Relaxed point defects in IrAsTe (P213)

Each is one defect in a periodic cell, named by the atoms that it adds and removes. Nearby atoms may have rearranged, and its site needn't be the most stable one. Unless it was free, the lattice is the bulk crystal's, which may come from another functional.

Ir in place of one Te atom (As16Ir17Te15, charge -1), loosely relaxed in r2SCAN+rVV10:
48
Lattice="6.1834 -6.1834 -6.1834 6.1834 6.1834 -6.1834 6.1834 -6.1834 6.1834" pbc="T T T"
Te 10.025 -2.339 -8.539
Te 8.52 -5.412 -6.927
As 6.943 -2.335 -6.935
As 13.129 -2.339 -6.946
Te 8.531 0.753 -6.935
Ir 12.307 -0.074 -6.26
Ir 9.227 -3.003 -6.112
Te 5.45 -3.86 -5.431
Te 11.616 -3.857 -5.436
As 10.044 -0.772 -5.413
Te 6.949 -6.928 -3.853
As 14.698 -3.854 -3.862
Te 6.938 -0.762 -3.854
Te 13.112 -0.77 -3.852
As 8.514 2.319 -3.859
Te 13.112 -6.942 -3.84
As 8.65 -3.724 -3.726
Ir 9.354 -6.108 -3.156
Ir 15.531 -6.117 -3.173
Ir 9.33 0.039 -3.182
Ir 12.4 -3.172 -3.045
Ir 6.254 -3.143 -3.015
Ir 6.25 3.022 -3.034
Te 10.026 -8.525 -2.354
Ir 10.011 -2.355 -2.362
As 5.436 -5.418 -2.346
As 11.595 -5.404 -2.33
Te 3.834 -2.337 -2.35
As 11.592 0.718 -2.345
As 5.432 0.758 -2.345
Te 8.525 -5.42 -0.766
As 6.96 -2.323 -0.777
As 13.095 -2.337 -0.775
Te 8.531 0.746 -0.765
Ir 12.302 -6.254 -0.072
Ir 6.122 -0.074 -0.075
Ir 12.296 -0.084 -0.081
Ir 9.198 -3.029 0.03
Ir 9.225 -9.207 0.054
Ir 3.025 -3.023 0.059
As 10.024 -6.941 0.749
Te 11.614 -3.852 0.734
Te 5.442 -3.849 0.743
As 10.026 -0.774 0.728
As 3.843 -0.759 0.757
As 8.52 -3.854 2.32
Ir 9.337 -6.117 3.022
Ir 6.243 -3.167 3.163

Ir in place of one Te atom (As16Ir17Te15, charge +2, atomic moments summing to 1 μB), loosely relaxed in r2SCAN+rVV10:
48
Lattice="6.1834 -6.1834 -6.1834 6.1834 6.1834 -6.1834 6.1834 -6.1834 6.1834" pbc="T T T"
Te 10.024 -2.341 -8.548
As 13.128 -2.333 -6.95
Te 8.53 -5.423 -6.927
Te 14.716 -5.427 -6.937
As 6.948 -2.336 -6.945
Te 8.532 0.759 -6.93
Ir 12.309 -0.07 -6.257
Ir 9.223 -3.011 -6.121
As 10.048 -0.781 -5.451
Te 11.622 -3.853 -5.445
Te 5.438 -3.846 -5.435
Te 5.45 2.335 -5.444
Te 13.119 -6.936 -3.85
As 14.685 -3.846 -3.863
Te 6.931 -0.744 -3.855
As 8.526 2.312 -3.851
Te 6.953 -6.927 -3.843
As 8.566 -3.78 -3.779
Ir 9.362 -6.11 -3.152
Ir 15.523 -6.12 -3.166
Ir 9.379 -0.068 -3.135
Ir 6.251 -3.142 -3.019
Ir 12.309 -3.112 -3.012
Ir 6.253 3.022 -3.033
Ir 9.949 -2.434 -2.404
Te 10.038 -8.526 -2.339
As 5.427 -5.416 -2.345
As 11.602 -5.435 -2.316
Te 3.824 -2.341 -2.348
As 11.613 0.737 -2.317
As 5.431 0.762 -2.335
Te 8.531 -5.429 -0.752
As 6.94 -2.309 -0.778
As 13.103 -2.308 -0.749
Ir 12.309 -6.25 -0.076
Ir 6.129 -0.071 -0.074
Ir 12.303 -0.064 -0.063
Ir 9.212 -9.192 0.049
Ir 9.25 -2.987 -0.025
Ir 3.03 -3.026 0.062
Te 5.445 -3.849 0.737
As 10.049 -0.741 0.74
As 10.042 -6.935 0.753
As 3.852 -0.771 0.754
Te 6.937 -6.936 2.328
As 8.519 -3.863 2.323
Ir 9.343 -6.123 3.019
Ir 6.247 -3.155 3.15

Ir in place of one Te atom (As16Ir17Te15, charge +4, atomic moments summing to 1 μB), loosely relaxed in r2SCAN+rVV10:
48
Lattice="6.1834 -6.1834 -6.1834 6.1834 6.1834 -6.1834 6.1834 -6.1834 6.1834" pbc="T T T"
Te 13.086 -0.762 -10.047
Ir 9.33 0.083 -9.301
Ir 12.428 -3.167 -9.193
Te 10.017 -2.34 -8.507
Te 14.672 -5.385 -6.914
As 13.117 -2.321 -6.931
Te 8.55 0.726 -6.889
As 6.999 3.764 -6.871
Ir 12.31 -0.064 -6.259
Ir 9.181 -3.051 -6.07
As 16.133 -6.881 -5.364
Te 11.614 -3.857 -5.408
As 10.061 -0.802 -5.385
Te 5.454 2.293 -5.387
As 8.443 -3.921 -3.933
Te 13.1 -6.902 -3.822
As 14.692 -3.835 -3.838
Te 6.95 -0.76 -3.846
As 8.532 2.319 -3.831
Ir 9.322 -6.061 -3.187
Ir 9.385 -0.03 -3.087
Ir 12.433 -9.294 -3.037
Ir 6.31 -3.177 -3.046
Ir 12.324 -3.112 -2.965
Te 10.021 -8.495 -2.338
As 5.42 -5.421 -2.33
As 11.577 -5.402 -2.293
Te 3.865 -2.335 -2.348
As 5.427 0.76 -2.327
Ir 10.644 -1.74 -1.755
As 13.123 -8.518 -0.765
Te 8.524 -5.385 -0.772
As 6.949 -2.306 -0.782
Te 2.323 0.724 -0.77
Ir 12.201 -0.172 -0.164
Ir 12.307 -6.262 -0.061
Ir 9.28 -2.947 -0.05
Ir 6.115 -0.067 -0.058
Ir 9.201 -9.185 0.063
Ir 3.073 -3.046 0.081
Te 11.591 -10.052 0.714
As 10.033 -6.924 0.738
Te 5.472 -3.838 0.732
As 3.853 -0.77 0.757
Te 6.971 -6.933 2.296
As 8.542 -3.832 2.297
Ir 9.353 -6.108 3.008
As 5.49 -5.372 3.77

As in place of one Ir atom (As17Ir15Te16, charge +3, atomic moments summing to 0.8 μB), loosely relaxed in r2SCAN+rVV10:
48
Lattice="6.1834 -6.1834 -6.1834 6.1834 6.1834 -6.1834 6.1834 -6.1834 6.1834" pbc="T T T"
Te 13.158 -0.793 -9.946
Ir 9.35 0.088 -9.333
Te 10.037 -2.328 -8.518
Te 8.62 -5.386 -6.976
Te 14.695 -5.407 -6.954
As 7.02 3.657 -6.992
As 6.971 -2.345 -6.949
As 13.117 -2.328 -6.935
Te 8.547 0.743 -6.924
Ir 12.309 -0.073 -6.261
Ir 9.225 -3.009 -6.106
As 16.024 -6.977 -5.368
As 10.044 -6.936 -5.423
Te 11.623 -3.857 -5.434
As 10.053 -0.763 -5.427
Te 5.421 2.33 -5.417
As 8.528 -3.852 -3.855
Te 13.11 -6.928 -3.844
As 14.702 -3.842 -3.843
Te 6.945 -0.753 -3.848
As 8.53 2.33 -3.846
Ir 9.35 -6.105 -3.161
Ir 9.34 0.069 -3.175
Ir 12.45 -9.333 -3.027
Ir 6.262 -3.157 -3.03
Ir 12.428 -3.171 -3.025
Ir 6.245 3.016 -3.02
Te 10.03 -8.505 -2.337
As 5.441 -5.423 -2.327
As 11.609 -5.428 -2.332
Te 3.858 -2.328 -2.344
Te 10.018 -2.338 -2.345
As 5.437 0.751 -2.338
Te 8.532 -5.42 -0.754
As 6.937 -2.317 -0.767
As 12.17 -0.144 -0.166
Ir 12.302 -6.266 -0.073
Ir 6.118 -0.072 -0.076
Ir 9.205 -9.2 0.069
Ir 3.049 -3.015 0.074
Ir 9.199 -3.022 0.064
Te 5.453 -3.85 0.73
Te 11.585 -9.937 0.78
As 10.025 -6.934 0.751
Te 6.951 -6.95 2.322
As 8.528 -3.846 2.334
Ir 9.35 -6.117 3.006
As 5.388 -5.358 3.669

As in place of one Ir atom (As17Ir15Te16, charge +5, atomic moments summing to 0.8 μB), loosely relaxed in r2SCAN+rVV10:
48
Lattice="6.1834 -6.1834 -6.1834 6.1834 6.1834 -6.1834 6.1834 -6.1834 6.1834" pbc="T T T"
Te 13.153 -0.791 -9.912
Ir 9.356 0.092 -9.336
Te 10.038 -2.329 -8.524
As 6.978 -2.335 -6.959
As 7.061 3.518 -7.009
As 13.12 -2.329 -6.932
Te 8.55 0.72 -6.923
Ir 12.31 -0.078 -6.257
Ir 9.21 -3.019 -6.116
Ir 15.387 -3.023 -6.119
As 10.065 -6.952 -5.406
As 15.959 -6.985 -5.356
Te 11.623 -3.856 -5.433
Te 5.408 -3.727 -5.409
As 10.065 -0.782 -5.42
Te 5.408 2.322 -5.407
As 8.525 -3.843 -3.852
Te 13.102 -6.917 -3.845
As 14.709 -3.842 -3.849
Te 6.95 -0.754 -3.846
As 8.533 2.331 -3.846
Ir 9.336 -6.104 -3.18
Ir 9.356 0.069 -3.173
Ir 12.446 -9.322 -3.016
Ir 6.262 -3.164 -3.032
Ir 12.433 -3.17 -3.013
Ir 6.249 3.02 -3.035
Te 10.022 -8.5 -2.339
As 5.428 -5.407 -2.306
As 11.595 -5.431 -2.325
Te 3.862 -2.323 -2.348
Te 10.023 -2.337 -2.347
As 5.439 0.749 -2.337
Te 8.527 -5.417 -0.758
As 6.939 -2.31 -0.775
Te 2.462 0.789 -0.791
Te 8.502 0.788 -0.788
Ir 12.296 -6.277 -0.066
Ir 6.114 -0.071 -0.078
As 12.172 -0.045 -0.124
Ir 3.06 -3.02 0.072
Ir 9.206 -3.016 0.061
Te 5.463 -3.846 0.725
As 10.018 -6.932 0.753
Te 6.962 -6.959 2.315
As 8.524 -3.837 2.334
Ir 9.333 -6.111 3.013
As 5.385 -5.334 3.617

Te in place of one Ir atom (As16Ir15Te17, charge +1), relaxed in r2SCAN+rVV10:
48
Lattice="6.1834 -6.1834 -6.1834 6.1834 6.1834 -6.1834 6.1834 -6.1834 6.1834" pbc="T T T"
Te 13.167 -0.831 -9.867
Te 10.025 -2.331 -8.518
As 11.603 0.76 -8.52
Te 14.683 -5.399 -6.953
As 7.031 3.613 -7.011
As 13.095 -2.336 -6.93
Te 8.538 0.729 -6.916
Ir 12.293 -0.074 -6.257
Ir 9.229 -3.017 -6.118
Te 11.609 -3.866 -5.432
As 10.036 -0.773 -5.433
Te 5.41 2.31 -5.41
As 15.952 -6.999 -5.346
As 8.509 -3.866 -3.862
Te 6.933 -0.773 -3.853
Te 13.133 -0.771 -3.861
Te 13.092 -6.925 -3.835
As 14.694 -3.846 -3.847
As 8.515 2.322 -3.848
Ir 3.196 0.068 -3.196
Ir 9.319 0.069 -3.202
Ir 9.355 -6.114 -3.141
Ir 15.491 -6.106 -3.132
Ir 6.237 -3.151 -3.015
Ir 12.431 -3.195 -3.045
Ir 6.236 2.985 -2.993
Te 10.005 -2.345 -2.354
Te 10.028 -8.509 -2.336
As 11.602 -5.419 -2.336
Te 3.847 -2.331 -2.341
As 5.442 0.736 -2.345
As 13.135 -8.518 -0.772
Te 8.516 -5.423 -0.757
As 6.932 -2.326 -0.771
Te 2.5 0.798 -0.824
Te 12.179 -0.19 -0.175
Ir 12.301 -6.259 -0.078
Ir 6.113 -0.082 -0.074
Ir 9.178 -9.17 0.068
Ir 3.053 -3.054 0.071
Ir 9.17 -3.034 0.066
As 10.02 -6.924 0.733
Te 5.452 -3.85 0.727
Te 11.536 -9.892 0.797
As 3.85 -0.774 0.757
As 8.524 -3.853 2.328
Ir 6.257 -3.134 3.129
As 5.363 -5.34 3.603

Te in place of one Ir atom (As16Ir15Te17, charge +3), loosely relaxed in r2SCAN+rVV10:
48
Lattice="6.1834 -6.1834 -6.1834 6.1834 6.1834 -6.1834 6.1834 -6.1834 6.1834" pbc="T T T"
Ir 9.345 0.091 -9.321
Te 10.035 -2.326 -8.512
Te 8.689 -5.367 -6.989
Te 14.692 -5.393 -6.959
As 7.032 3.596 -7.004
As 6.968 -2.33 -6.946
As 13.114 -2.33 -6.93
Te 8.55 0.735 -6.915
Ir 12.307 -0.071 -6.264
Ir 9.235 -3.008 -6.1
Te 11.624 -3.858 -5.433
Te 5.389 -3.71 -5.385
As 10.05 -0.768 -5.429
Te 5.413 2.314 -5.41
As 15.937 -7.002 -5.341
As 8.524 -3.851 -3.852
Te 13.144 -0.78 -3.87
Te 13.104 -6.924 -3.837
As 14.706 -3.843 -3.846
Te 6.946 -0.747 -3.847
As 8.527 2.331 -3.846
Te 6.991 -6.989 -3.682
Ir 9.358 -6.105 -3.151
Ir 9.333 0.072 -3.185
Ir 12.452 -9.323 -3.041
Ir 12.429 -3.189 -3.039
Ir 6.26 -3.135 -3.015
Ir 6.242 3.009 -3.01
Te 10.035 -8.504 -2.335
As 5.432 -5.403 -2.327
As 11.61 -5.427 -2.328
Te 3.855 -2.322 -2.34
Te 10.016 -2.339 -2.35
As 5.443 0.754 -2.343
Te 8.531 -5.418 -0.752
As 6.94 -2.312 -0.768
Te 12.192 -0.192 -0.177
Ir 12.304 -6.259 -0.073
Ir 6.119 -0.071 -0.074
Ir 9.199 -9.184 0.068
Ir 3.056 -3.028 0.076
Ir 9.184 -3.026 0.061
As 10.027 -6.926 0.74
Te 5.459 -3.846 0.72
As 3.861 -0.764 0.765
As 8.529 -3.847 2.33
Ir 9.357 -6.114 2.996
As 5.377 -5.335 3.57

Te in place of one Ir atom (As16Ir15Te17, charge +2, atomic moments summing to 0.8 μB), relaxed in r2SCAN+rVV10:
48
Lattice="6.1834 -6.1834 -6.1834 6.1834 6.1834 -6.1834 6.1834 -6.1834 6.1834" pbc="T T T"
Te 13.175 -0.816 -9.867
Ir 9.33 0.088 -9.318
Ir 12.428 -3.184 -9.18
Te 10.035 -2.323 -8.516
Te 14.693 -5.392 -6.954
As 7.035 3.606 -7.006
As 6.963 -2.328 -6.948
As 13.11 -2.328 -6.928
Te 8.549 0.735 -6.915
Ir 12.304 -0.068 -6.257
Ir 9.237 -3.009 -6.111
Te 11.621 -3.857 -5.431
As 10.046 -0.767 -5.429
Te 5.416 2.317 -5.406
As 15.948 -6.998 -5.344
As 8.522 -3.855 -3.859
Te 13.102 -6.923 -3.833
As 14.706 -3.84 -3.848
Te 6.941 -0.76 -3.848
As 8.526 2.331 -3.846
Ir 9.328 0.073 -3.192
Ir 9.362 -6.105 -3.146
Ir 12.453 -9.32 -3.045
Ir 12.436 -3.188 -3.04
Ir 6.256 -3.143 -3.009
Te 10.016 -2.339 -2.353
Te 10.039 -8.502 -2.337
As 5.43 -5.413 -2.331
As 11.611 -5.42 -2.331
Te 3.858 -2.324 -2.341
As 5.447 0.748 -2.341
Te 8.527 -5.418 -0.755
As 6.941 -2.314 -0.766
Te 2.505 0.81 -0.815
Te 12.186 -0.192 -0.178
Ir 12.308 -6.253 -0.074
Ir 6.121 -0.072 -0.071
Ir 9.196 -9.173 0.066
Ir 3.061 -3.037 0.073
Ir 9.183 -3.028 0.062
As 10.029 -6.921 0.736
Te 5.46 -3.843 0.727
Te 11.561 -9.889 0.803
As 3.859 -0.765 0.761
Te 6.96 -6.955 2.32
As 8.533 -3.848 2.329
Ir 9.374 -6.112 2.991
As 5.374 -5.337 3.587

Te in place of one Ir atom (As16Ir15Te17, charge +4, atomic moments summing to 0.8 μB), relaxed in r2SCAN+rVV10:
48
Lattice="6.1834 -6.1834 -6.1834 6.1834 6.1834 -6.1834 6.1834 -6.1834 6.1834" pbc="T T T"
Ir 9.344 0.093 -9.323
Te 10.04 -2.325 -8.52
Te 8.702 -5.373 -6.991
Te 14.686 -5.393 -6.968
As 6.988 -2.333 -6.963
As 7.046 3.55 -7.005
As 13.112 -2.329 -6.927
Te 8.553 0.731 -6.917
Ir 12.307 -0.071 -6.26
Ir 9.233 -3.008 -6.109
As 10.054 -6.95 -5.41
Te 11.626 -3.857 -5.427
Te 5.39 -3.66 -5.388
As 10.056 -0.772 -5.426
Te 5.407 2.318 -5.401
As 15.912 -6.998 -5.34
As 8.527 -3.851 -3.856
Te 13.144 -0.78 -3.872
Te 13.099 -6.919 -3.838
As 14.704 -3.841 -3.845
Te 6.948 -0.752 -3.845
As 8.53 2.33 -3.847
Te 6.992 -6.992 -3.676
Ir 9.354 -6.104 -3.155
Ir 9.337 0.069 -3.185
Ir 12.454 -9.321 -3.034
Ir 12.43 -3.183 -3.026
Ir 6.26 -3.149 -3.025
Ir 6.246 3.004 -3.011
Te 10.016 -2.34 -2.351
Te 10.033 -8.504 -2.337
As 5.427 -5.409 -2.318
As 11.603 -5.427 -2.324
Te 3.857 -2.323 -2.342
As 5.442 0.746 -2.338
Te 8.526 -5.418 -0.755
As 6.939 -2.309 -0.772
Te 12.184 -0.16 -0.168
Ir 12.302 -6.265 -0.069
Ir 6.119 -0.07 -0.073
Ir 9.197 -9.194 0.066
Ir 3.06 -3.023 0.075
Ir 9.189 -3.03 0.06
As 10.019 -6.925 0.745
Te 5.461 -3.843 0.72
As 8.528 -3.844 2.331
Ir 9.35 -6.115 2.996
As 5.372 -5.329 3.562

Te in place of one As atom (As35Ir36Te37, charge +1), relaxed in r2SCAN+rVV10:
108
Lattice="0 -6.1834 -12.3668 -12.3668 0 6.1834 -6.1834 12.3668 0" pbc="T T T"
As -3.852 -3.852 -10.036
Te -5.432 -0.75 -10.035
As -3.854 2.333 -10.033
Te -5.44 5.415 -10.024
Ir -3.028 0.072 -9.343
Ir -9.213 6.249 -9.342
Ir -6.112 -3.16 -9.213
Ir -6.119 3.02 -9.204
Te -8.513 -2.328 -8.555
As -6.936 -5.429 -8.52
Te -2.368 -2.327 -8.515
As -6.939 0.755 -8.517
Te -8.523 3.846 -8.522
As -6.958 6.932 -8.505
Te -10.02 -5.435 -6.953
As -11.615 -2.325 -6.959
As -5.417 -2.325 -6.953
Te -10.029 0.765 -6.941
Te -3.842 0.757 -6.935
As -11.609 3.848 -6.943
As -5.426 3.847 -6.937
Te -10.026 6.94 -6.936
Ir -12.435 -0.065 -6.252
Ir -6.248 -0.065 -6.256
Ir -12.432 6.115 -6.254
Ir -9.325 -3.002 -6.176
Ir -6.252 6.116 -6.247
Ir -3.161 -3.021 -6.111
Ir -15.527 3.157 -6.118
Ir -9.343 3.163 -6.116
Ir -3.158 3.157 -6.111
Te -13.137 -3.837 -5.438
Te -6.911 -3.836 -5.449
As -14.707 -0.756 -5.429
As -2.337 -0.756 -5.424
As -8.514 -0.741 -5.442
Te -13.12 2.34 -5.431
Te -6.936 2.34 -5.43
As -14.694 5.407 -5.433
As -8.52 5.425 -5.425
Te -6.942 8.52 -5.42
Te -5.425 -0.746 -3.851
Te -11.606 5.428 -3.852
Te -10.015 -3.831 -3.829
Te -11.633 -0.726 -3.841
As -10.029 2.341 -3.848
As -3.849 2.336 -3.843
Te -5.43 5.435 -3.844
As -10.028 8.518 -3.843
Ir -9.208 0.075 -3.158
Ir -3.023 0.069 -3.157
Ir -9.206 6.253 -3.158
Ir -15.369 6.193 -3.14
Ir -12.359 -3.141 -3.001
Ir -12.295 3.024 -3.023
Ir -6.116 3.03 -3.025
Ir -12.295 9.21 -3.023
Ir -6.114 9.209 -3.021
As -13.133 0.765 -2.322
As -6.932 0.77 -2.335
Te -14.697 3.818 -2.331
Te -8.519 3.852 -2.339
As -13.104 6.923 -2.325
As -6.939 6.941 -2.33
Te -8.517 10.032 -2.338
Te -8.43 -2.244 -2.248
Te -10.03 0.763 -0.75
Te -3.843 0.757 -0.754
As -11.608 3.849 -0.757
As -5.429 3.851 -0.76
Te -10.024 6.941 -0.751
Te -3.845 6.939 -0.755
As -11.595 10.03 -0.752
As -5.426 10.033 -0.756
As -11.626 -2.329 -0.739
Te -16.202 6.921 -0.727
Ir -12.439 -0.063 -0.065
Ir -6.253 -0.07 -0.073
Ir -12.43 6.113 -0.064
Ir -6.251 6.117 -0.07
Ir -6.248 12.303 -0.064
Ir -9.343 3.163 0.065
Ir -3.165 3.163 0.063
Ir -15.526 9.344 0.073
Ir -9.338 9.345 0.068
Te -6.937 2.339 0.75
As -8.521 -0.752 0.764
Te -13.119 2.341 0.755
As -14.693 5.413 0.769
As -8.518 5.427 0.753
Te -13.116 8.519 0.757
Te -6.935 8.523 0.754
As -8.519 11.61 0.757
Te -11.615 -0.75 2.336
As -10.035 2.333 2.331
Te -11.612 5.432 2.336
As -16.216 8.516 2.342
As -10.031 8.52 2.336
Te -11.616 11.612 2.332
Ir -9.206 0.066 3.022
Ir -15.388 6.251 3.027
Ir -9.208 6.256 3.022
Ir -12.299 3.024 3.157
Ir -12.3 9.207 3.16
Te -14.705 3.847 3.843
Te -14.703 10.029 3.843
As -13.122 0.757 3.853
As -13.121 6.938 3.851

As in place of one Te atom (As37Ir36Te35, charge -1), relaxed in r2SCAN+rVV10:
108
Lattice="0 -6.1834 -12.3668 -12.3668 0 6.1834 -6.1834 12.3668 0" pbc="T T T"
As -3.846 -3.846 -10.029
Te -5.431 -0.75 -10.031
As -3.849 2.338 -10.031
Te -5.428 5.443 -10.034
Ir -3.023 0.07 -9.344
Ir -9.208 6.251 -9.342
Ir -6.116 -3.158 -9.206
Ir -6.118 3.028 -9.21
As -6.942 -5.427 -8.515
Te -8.523 -2.337 -8.522
Te -2.337 -2.334 -8.52
As -6.939 0.756 -8.514
Te -8.523 3.846 -8.522
As -6.937 6.945 -8.518
Te -10.027 -5.422 -6.932
As -11.605 -2.337 -6.94
As -5.432 -2.341 -6.933
Te -10.017 0.746 -6.926
Te -3.844 0.756 -6.936
As -11.61 3.848 -6.942
As -5.427 3.85 -6.943
Te -10.029 6.942 -6.934
Ir -12.433 -0.07 -6.251
Ir -12.439 6.116 -6.251
Ir -6.251 6.118 -6.255
Ir -6.253 -0.07 -6.248
Ir -9.34 -3.02 -6.112
Ir -3.163 -3.023 -6.112
Ir -15.527 3.162 -6.12
Ir -9.345 3.157 -6.113
Ir -3.161 3.161 -6.118
Te -13.11 -3.845 -5.427
Te -6.952 -3.842 -5.413
As -14.702 -0.758 -5.428
As -8.513 -0.781 -5.4
As -2.338 -0.76 -5.429
Te -13.119 2.339 -5.431
Te -6.938 2.336 -5.428
As -14.707 5.429 -5.425
As -8.522 5.425 -5.427
Te -6.929 8.532 -5.441
Te -5.432 5.431 -3.851
As -9.956 -3.771 -3.77
Te -11.598 -0.764 -3.846
Te -5.449 -0.758 -3.838
As -10.025 2.308 -3.839
As -3.853 2.333 -3.847
Te -11.624 5.442 -3.84
As -10.061 8.526 -3.839
Ir -3.029 0.065 -3.161
Ir -15.391 6.255 -3.156
Ir -9.211 6.255 -3.161
Ir -9.192 0.006 -3.142
Ir -12.297 -3.154 -3.024
Ir -12.296 3.023 -3.026
Ir -6.122 3.019 -3.022
Ir -12.363 9.225 -3.008
Ir -6.112 9.206 -3.029
As -8.523 -2.339 -2.343
As -6.952 0.733 -2.326
As -13.115 0.752 -2.339
Te -14.703 3.848 -2.341
Te -8.527 3.844 -2.345
As -6.942 6.939 -2.337
As -13.145 6.965 -2.326
Te -8.525 10.026 -2.347
As -11.583 -2.328 -0.781
Te -10.019 0.74 -0.761
Te -3.841 0.758 -0.754
As -11.611 3.847 -0.762
As -5.427 3.847 -0.759
Te -10.031 6.941 -0.757
Te -3.843 6.941 -0.757
Te -16.209 6.956 -0.768
As -11.633 10.039 -0.771
As -5.427 10.031 -0.762
Ir -12.433 -0.07 -0.074
Ir -6.246 -0.062 -0.063
Ir -12.438 6.118 -0.071
Ir -6.252 6.117 -0.071
Ir -6.252 12.298 -0.072
Ir -15.51 9.361 0.004
Ir -9.346 3.157 0.063
Ir -3.155 3.161 0.066
Ir -9.35 9.345 0.06
As -8.514 -0.769 0.733
As -14.71 5.433 0.749
Te -13.127 8.531 0.735
Te -6.941 8.524 0.75
Te -13.12 2.338 0.75
Te -6.938 2.342 0.754
As -8.523 5.424 0.752
As -8.521 11.608 0.754
Te -11.613 -0.753 2.328
As -10.031 2.332 2.334
Te -11.614 5.432 2.332
As -16.208 8.526 2.306
As -10.035 8.519 2.333
Te -11.616 11.615 2.338
Ir -9.208 0.063 3.019
Ir -15.394 6.256 3.021
Ir -9.207 6.251 3.024
Ir -12.3 3.022 3.157
Ir -12.301 9.206 3.155
As -13.124 0.751 3.847
Te -14.704 3.848 3.84
As -13.122 6.938 3.849
Te -14.707 10.027 3.836
